Relaxed structures from a DFT study of interstitial H in amorphous In-Ga-Zn oxide (In:Ga:Zn = 5:1:6)

They can include metastable forms and reference structures, such as a clean host or a free molecule. Learned potentials proposed many of the starting structures, and made any amorphous part.

A periodic cell (Ga6HIn30O90Zn36, charge -1), relaxed in r2SCAN:
163
Lattice="12.7801 0 0 0 12.7801 0 0 0 12.7801" pbc="T T T"
Zn 1.533 2.99 0.013
Zn 11.765 1.466 0.138
Zn 1.885 5.894 0.146
Zn 8.222 6.944 0.189
O 12.18 9.923 0.249
Zn 9.806 3.953 0.337
O 4.345 12.66 0.357
O 7.316 12.73 0.519
In 11.668 6.295 0.74
Zn 4.286 8.049 0.831
O 5.552 9.463 0.825
O 10.784 12.637 0.95
In 8.873 1.028 1.245
O 0.233 2.417 1.218
O 5.512 2.696 1.201
Zn 6.915 4.007 1.321
In 5.67 11.664 1.471
O 0.813 5.601 1.716
O 1.388 12.141 1.657
O 8.594 3.013 1.774
O 8.443 7.794 1.845
In 8.554 9.814 1.827
Zn 2.366 10.412 1.843
O 1.353 8.706 1.89
O 10.863 4.663 1.959
In 12.185 9.477 2.332
O 11.414 7.559 2.391
Zn 1.058 1.116 2.571
O 6.599 5.354 2.638
Zn 12.686 4.076 2.733
O 4.014 10.753 2.744
Ga 5.055 1.943 2.803
O 4.052 7.594 2.762
O 10.294 10.371 2.819
O 6.973 10.66 2.886
Zn 10.784 12.302 2.923
O 3.18 1.538 2.979
In 1.855 6.863 3.14
Zn 7.792 6.73 3.218
O 5.633 0.244 3.292
O 9.041 0.403 3.308
In 5.367 9.21 3.314
In 9.46 3.957 3.426
O 2.986 5.113 3.423
In 4.917 5.794 3.697
O 12.347 0.205 3.772
O 0.82 2.768 3.88
Ga 11.075 6.698 3.964
In 3.457 12.389 4.005
Zn 7.356 12.253 4.065
O 5.026 3.173 4.168
O 9.352 5.962 4.204
In 2.827 3.257 4.31
O 12.357 5.454 4.327
O 6.554 7.707 4.343
O 12.512 10.189 4.275
O 7.928 3.133 4.614
Ga 0.878 11.674 4.631
O 10.761 2.942 4.755
Zn 10.473 9.807 4.798
Zn 12.442 1.698 5.091
O 1.841 7.571 5.096
O 8.539 10.288 5.189
In 9.146 1.606 5.282
O 11.144 8.015 5.254
O 5.046 9.762 5.341
H 11.127 12.525 5.296
Zn 0.429 8.859 5.633
O 5.01 5.345 5.728
Zn 3.297 8.917 5.704
In 6.334 3.704 5.787
O 1.885 10.258 5.848
O 7.762 0.061 5.933
In 7.085 8.969 5.918
O 10.443 12.761 5.948
In 11.986 4.523 6.146
Zn 8.784 6.101 6.058
O 3.912 12.434 6.064
O 2.949 2.616 6.229
O 0.445 12.536 6.246
Ga 9.118 11.438 6.516
O 12.386 2.57 6.884
O 10.704 10.248 6.869
O 7.509 5.031 6.979
O 8.574 7.833 7.021
Zn 5.066 11.145 6.959
O 1.098 4.835 7.101
O 10.445 5.598 7.122
Zn 5.253 6.298 7.249
O 3.703 7.675 7.192
In 4.24 1.362 7.273
O 9.084 2.22 7.401
In 1.859 6.704 7.381
In 10.738 8.021 7.358
In 2.098 11.672 7.404
Zn 11.895 11.719 7.446
O 6.01 2.493 7.522
O 0.2 8.128 7.515
O 6.302 9.756 7.688
In 1.56 2.811 7.753
In 7.47 0.907 8.037
Zn 10.961 1.987 8.085
O 8.593 11.729 8.245
O 5.599 12.673 8.242
O 2.41 0.784 8.259
In 8.945 4.254 8.283
O 3.566 10.463 8.386
Zn 4.738 8.797 8.473
O 11.293 0.266 8.807
Zn 7.75 7.554 8.813
O 5.87 6.978 8.864
O 0.537 11.186 8.861
O 3.495 2.996 9.096
Zn 12.701 9.356 9.114
Zn 7.24 10.658 9.119
O 10.549 3.357 9.507
O 2.711 6.29 9.512
O 10.928 8.39 9.485
Zn 5.583 3.012 9.602
O 12.472 5.805 9.593
O 8.771 6.022 9.629
O 0.67 2.255 9.726
Zn 9.788 12.293 9.739
Zn 0.158 0.177 9.838
O 7.616 3.491 9.859
O 7.978 9.058 10.014
Zn 4.827 12.444 10.045
O 8.354 0.779 10.089
Zn 2.637 1.496 10.131
Zn 3.064 4.455 10.231
In 10.671 6.383 10.414
Zn 1.077 6.882 10.398
In 2.878 10.152 10.391
In 12.436 3.913 10.465
O 1.2 8.887 10.525
O 4.597 8.918 10.512
Zn 9.159 2.449 10.646
O 2.963 12.228 10.616
O 5.088 4.728 10.673
In 4.554 6.816 10.676
O 6.285 11.275 10.714
O 5.532 1.417 10.784
In 7.155 5.261 10.885
O 10.628 11.105 10.976
In 9.739 9.248 11.153
Zn 7.06 0.196 11.425
O 1.592 4.459 11.572
In 6.48 9.348 11.668
O 0.087 0.07 11.81
O 6.564 7.148 11.785
O 11.213 4.85 11.947
O 2.767 1.793 12.069
O 10.083 7.394 12.176
O 0.409 7.196 12.3
O 9.992 2.094 12.373
Ga 11.636 11.581 12.43
Zn 4.733 1.705 12.538
O 3.433 6.868 12.475
Ga 0.962 8.96 12.505
O 8.357 9.898 12.591
O 2.387 10.164 12.562
In 2.315 12.507 12.625
O 8.09 4.955 12.733

A periodic cell (Ga6HIn30O90Zn36, charge -1), relaxed in HSE06:
163
Lattice="12.7801 0 0 0 12.7801 0 0 0 12.7801" pbc="T T T"
Zn 1.541 2.97 0.009
Zn 11.754 1.454 0.143
Zn 1.905 5.896 0.15
Zn 8.236 6.946 0.175
Zn 9.814 3.961 0.348
O 12.189 9.941 0.274
O 4.366 12.636 0.342
O 7.318 12.74 0.515
In 11.696 6.286 0.745
Zn 4.35 7.999 0.846
O 5.565 9.456 0.811
O 10.762 12.635 0.942
In 8.861 1.039 1.246
O 0.23 2.414 1.206
O 5.519 2.689 1.213
Zn 6.925 4.004 1.333
In 5.677 11.663 1.48
O 1.409 12.164 1.62
O 0.837 5.619 1.735
O 8.607 3.019 1.793
O 8.469 7.775 1.84
In 8.539 9.785 1.825
Zn 2.369 10.431 1.843
O 1.354 8.723 1.899
O 10.875 4.667 1.962
In 12.177 9.456 2.34
O 11.434 7.537 2.398
Zn 1.036 1.104 2.568
O 6.57 5.388 2.6
Zn 12.702 4.085 2.746
O 4.032 10.751 2.741
Ga 5.066 1.939 2.818
O 4.073 7.576 2.777
O 10.283 10.349 2.805
O 6.976 10.651 2.876
Zn 10.762 12.29 2.911
O 3.204 1.538 2.999
In 1.887 6.88 3.136
Zn 7.785 6.73 3.216
O 5.647 0.244 3.281
O 9.034 0.412 3.296
In 5.361 9.216 3.337
In 9.486 3.947 3.437
O 2.969 5.104 3.453
In 4.902 5.739 3.675
O 12.324 0.192 3.769
O 0.832 2.755 3.874
Ga 11.065 6.685 3.968
Zn 7.361 12.268 4.049
In 3.409 12.376 3.996
O 5.037 3.188 4.169
O 9.344 5.947 4.202
In 2.831 3.234 4.309
O 6.602 7.77 4.331
O 12.508 10.189 4.264
O 12.316 5.425 4.354
O 7.939 3.142 4.621
Ga 0.878 11.676 4.625
O 10.753 2.916 4.757
Zn 10.469 9.804 4.792
Zn 12.441 1.699 5.084
O 1.819 7.575 5.075
O 8.542 10.297 5.203
In 9.141 1.612 5.288
O 11.124 8.006 5.256
H 11.132 12.537 5.28
O 5.024 9.735 5.352
Zn 0.417 8.86 5.632
O 5.087 5.375 5.697
Zn 3.264 8.916 5.716
In 6.354 3.709 5.795
O 7.774 0.073 5.929
In 7.099 8.981 5.921
O 1.855 10.248 5.895
O 10.444 12.761 5.929
O 3.913 12.441 6.045
Zn 8.802 6.09 6.072
O 2.965 2.649 6.24
In 11.994 4.533 6.18
O 0.449 12.546 6.236
Ga 9.125 11.452 6.512
O 12.4 2.587 6.885
O 10.707 10.254 6.865
Zn 5.05 11.143 6.948
O 7.54 5.004 6.988
O 8.575 7.83 7.024
O 1.093 4.846 7.136
O 10.451 5.583 7.139
In 4.243 1.355 7.246
Zn 5.197 6.325 7.233
O 3.655 7.663 7.205
O 9.081 2.214 7.409
In 1.824 6.712 7.417
In 10.723 8.049 7.355
In 2.091 11.681 7.406
Zn 11.898 11.736 7.429
O 6.002 2.482 7.508
O 0.182 8.117 7.519
O 6.294 9.752 7.672
In 1.573 2.815 7.755
In 7.47 0.903 8.029
Zn 10.968 1.995 8.082
O 2.428 0.793 8.246
O 8.587 11.725 8.235
O 5.603 12.678 8.225
In 8.948 4.244 8.298
O 3.554 10.469 8.396
Zn 4.725 8.805 8.469
O 11.283 0.271 8.801
O 5.846 6.997 8.843
Zn 7.737 7.538 8.816
O 0.526 11.195 8.846
O 3.475 3.017 9.103
Zn 12.698 9.361 9.111
Zn 7.234 10.648 9.102
O 10.553 3.36 9.512
O 2.705 6.309 9.535
O 10.911 8.391 9.472
Zn 5.577 3.01 9.6
O 12.467 5.824 9.618
O 8.77 6.014 9.641
O 0.666 2.277 9.722
Zn 9.784 12.285 9.727
Zn 0.137 0.171 9.841
O 7.619 3.493 9.865
O 7.969 9.056 10.01
Zn 4.83 12.44 10.029
O 8.349 0.772 10.079
Zn 2.639 1.508 10.126
Zn 3.063 4.474 10.243
In 10.664 6.39 10.413
Zn 1.074 6.899 10.426
In 2.876 10.148 10.398
In 12.437 3.933 10.458
O 1.188 8.908 10.534
O 4.586 8.916 10.514
Zn 9.159 2.436 10.643
O 2.959 12.219 10.607
O 5.103 4.743 10.653
In 4.569 6.821 10.671
O 6.284 11.264 10.702
O 5.524 1.412 10.779
In 7.161 5.248 10.895
O 10.603 11.092 10.987
In 9.719 9.242 11.143
Zn 7.054 0.182 11.416
O 1.586 4.455 11.587
In 6.476 9.351 11.661
O 0.055 0.066 11.803
O 6.575 7.148 11.762
O 11.227 4.865 11.949
O 2.776 1.779 12.069
O 10.1 7.406 12.159
O 0.434 7.211 12.327
O 9.979 2.105 12.384
Ga 11.618 11.578 12.431
Zn 4.745 1.69 12.548
O 3.483 6.828 12.486
Ga 0.96 8.982 12.521
O 8.35 9.867 12.595
O 2.387 10.169 12.555
In 2.343 12.502 12.611
O 8.095 4.953 12.729

A periodic cell (Ga6In30O90Zn36), relaxed in r2SCAN:
162
Lattice="12.7801 0 0 0 12.7801 0 0 0 12.7801" pbc="T T T"
O 8.071 4.965 0
Zn 1.886 5.913 0.094
Zn 11.828 1.458 0.172
Zn 8.236 6.959 0.198
O 12.175 9.922 0.226
O 4.391 12.594 0.296
Zn 9.799 3.958 0.356
O 7.384 12.71 0.531
In 11.686 6.28 0.717
Zn 4.362 7.942 0.779
O 5.575 9.396 0.807
O 10.849 12.636 0.99
O 0.32 2.389 1.242
In 8.942 1.007 1.251
O 5.422 2.667 1.32
Zn 6.884 3.948 1.35
In 5.739 11.637 1.423
O 0.824 5.588 1.674
O 1.485 12.065 1.73
O 8.578 2.988 1.757
In 8.614 9.791 1.802
Zn 2.43 10.33 1.798
O 8.402 7.78 1.873
O 1.349 8.691 1.871
O 10.873 4.655 1.985
O 11.382 7.548 2.349
In 12.185 9.449 2.295
Zn 1.204 1.09 2.574
O 6.573 5.322 2.647
O 4.082 10.711 2.648
O 4.078 7.502 2.712
Zn 12.713 4.058 2.755
O 10.332 10.37 2.825
O 7.017 10.619 2.833
Ga 5.027 1.842 2.908
Zn 10.793 12.311 3.032
In 1.878 6.854 3.076
Zn 7.727 6.718 3.243
In 5.421 9.144 3.218
O 5.748 0.177 3.308
O 9.077 0.402 3.308
O 3.203 1.245 3.291
In 9.431 3.907 3.424
O 2.89 5.048 3.488
O 12.501 0.148 3.663
In 4.848 5.641 3.656
O 0.819 2.721 3.914
Ga 11.004 6.643 3.888
Zn 7.478 12.166 4.085
O 4.984 3.15 4.194
O 9.3 5.914 4.183
In 3.896 12.1 4.205
O 12.366 5.499 4.316
O 12.474 10.051 4.321
In 2.8 3.172 4.413
O 6.559 7.765 4.387
O 7.939 3.069 4.641
Ga 0.602 11.612 4.637
O 10.782 2.942 4.728
Zn 10.411 9.827 4.818
O 1.857 7.739 4.973
Zn 12.351 1.608 5.088
O 2.267 10.871 5.052
O 11.036 7.963 5.208
O 5.006 9.968 5.196
O 8.508 10.408 5.166
In 9.201 1.563 5.339
Zn 0.206 8.55 5.49
Zn 3.277 9.037 5.527
O 5.027 5.319 5.692
In 6.358 3.681 5.802
In 7.058 9.098 5.892
O 10.472 12.741 5.908
O 7.698 0.103 5.967
Zn 8.747 6.136 6.039
In 11.948 4.532 6.115
O 0.48 12.585 6.192
O 3.991 12.615 6.199
O 2.987 2.78 6.383
Ga 9.153 11.555 6.503
O 12.34 2.58 6.868
O 10.7 10.215 6.854
O 7.484 5.072 6.982
O 3.685 7.747 7.021
O 8.517 7.883 6.98
O 1.051 4.88 7.086
O 10.414 5.631 7.104
Zn 5.079 11.299 7.124
Zn 5.308 6.327 7.156
In 10.667 8.042 7.347
In 2.114 11.802 7.277
Zn 11.783 11.867 7.301
O 9.076 2.272 7.431
In 1.9 6.715 7.367
O 0.22 8.14 7.418
In 4.228 1.515 7.477
O 6.063 2.541 7.573
O 6.253 9.842 7.658
In 1.462 2.837 7.764
In 7.476 0.93 8.054
Zn 10.934 2.014 8.107
O 3.428 10.432 8.187
O 2.302 0.842 8.282
In 8.923 4.285 8.287
O 8.591 11.739 8.251
Zn 4.694 8.809 8.362
O 5.57 12.77 8.41
O 0.545 11.206 8.699
O 11.323 0.302 8.817
O 5.83 7.058 8.772
Zn 7.727 7.567 8.78
Zn 12.678 9.408 8.996
Zn 7.247 10.674 9.12
O 3.608 2.917 9.213
O 2.717 6.299 9.444
O 10.936 8.402 9.449
O 10.553 3.41 9.513
O 12.464 5.826 9.585
O 8.751 6.06 9.621
O 0.674 2.309 9.749
Zn 5.658 3.019 9.707
Zn 9.812 12.301 9.715
Zn 0.198 0.123 9.799
O 7.652 3.519 9.912
O 7.974 9.064 9.984
O 8.406 0.81 10.091
Zn 2.583 1.502 10.18
Zn 3.111 4.467 10.203
Zn 4.873 12.515 10.248
Zn 1.077 6.91 10.342
In 2.834 10.183 10.267
In 10.662 6.398 10.395
O 1.162 8.914 10.435
O 4.573 8.979 10.401
In 12.431 3.946 10.476
O 5.11 4.794 10.648
In 4.564 6.869 10.597
O 2.976 12.234 10.591
Zn 9.21 2.471 10.666
O 6.338 11.289 10.749
O 5.636 1.461 10.924
In 7.174 5.285 10.922
O 10.634 11.118 10.97
In 9.745 9.257 11.116
Zn 7.165 0.211 11.446
O 1.625 4.464 11.539
In 6.486 9.353 11.642
O 0.136 0.033 11.797
O 6.545 7.175 11.767
O 11.2 4.864 11.952
O 2.763 1.746 12.126
O 10.075 7.406 12.155
O 0.414 7.211 12.257
O 10.059 2.1 12.394
O 3.428 6.877 12.388
Ga 0.94 8.981 12.419
Ga 11.637 11.591 12.427
O 2.365 10.165 12.488
Zn 4.727 1.693 12.612
O 8.374 9.868 12.575
In 2.328 12.447 12.639
Zn 1.548 3.015 12.77
